Relaxed crystal structures

Na2FeCuAs2 (P-4m2), relaxed in r2SCAN:
{"group": "P-4m2", "cell": {"a": 4.047, "c": 6.884}, "sites": [["Cu", "1a", 0, 0, 0], ["Fe", "1b", 0.5, 0.5, 0], ["As", "2g", 0, 0.5, 0.2051], ["Na", "2g", 0, 0.5, 0.6512]]}

K2RuCuAs2 (P-4m2), relaxed in r2SCAN:
{"group": "P-4m2", "cell": {"a": 4.236, "c": 7.645}, "sites": [["Cu", "1a", 0, 0, 0], ["Ru", "1b", 0.5, 0.5, 0], ["As", "2g", 0, 0.5, 0.1641], ["K", "2g", 0, 0.5, 0.654]]}

K2FeCuSb2 (P-4m2), relaxed in r2SCAN:
{"group": "P-4m2", "cell": {"a": 4.507, "c": 8.055}, "sites": [["Cu", "1a", 0, 0, 0], ["Fe", "1b", 0.5, 0.5, 0], ["Sb", "2g", 0, 0.5, 0.1773], ["K", "2g", 0, 0.5, 0.6583]]}

La2CuAgSb4 (P-4m2), relaxed in r2SCAN:
{"group": "P-4m2", "cell": {"a": 4.387, "c": 10.831}, "sites": [["Cu", "1a", 0, 0, 0], ["Ag", "1b", 0.5, 0.5, 0], ["Sb", "2g", 0, 0.5, 0.1564], ["La", "2g", 0, 0.5, 0.742], ["Sb", "1c", 0.5, 0.5, 0.5], ["Sb", "1d", 0, 0, 0.5]]}
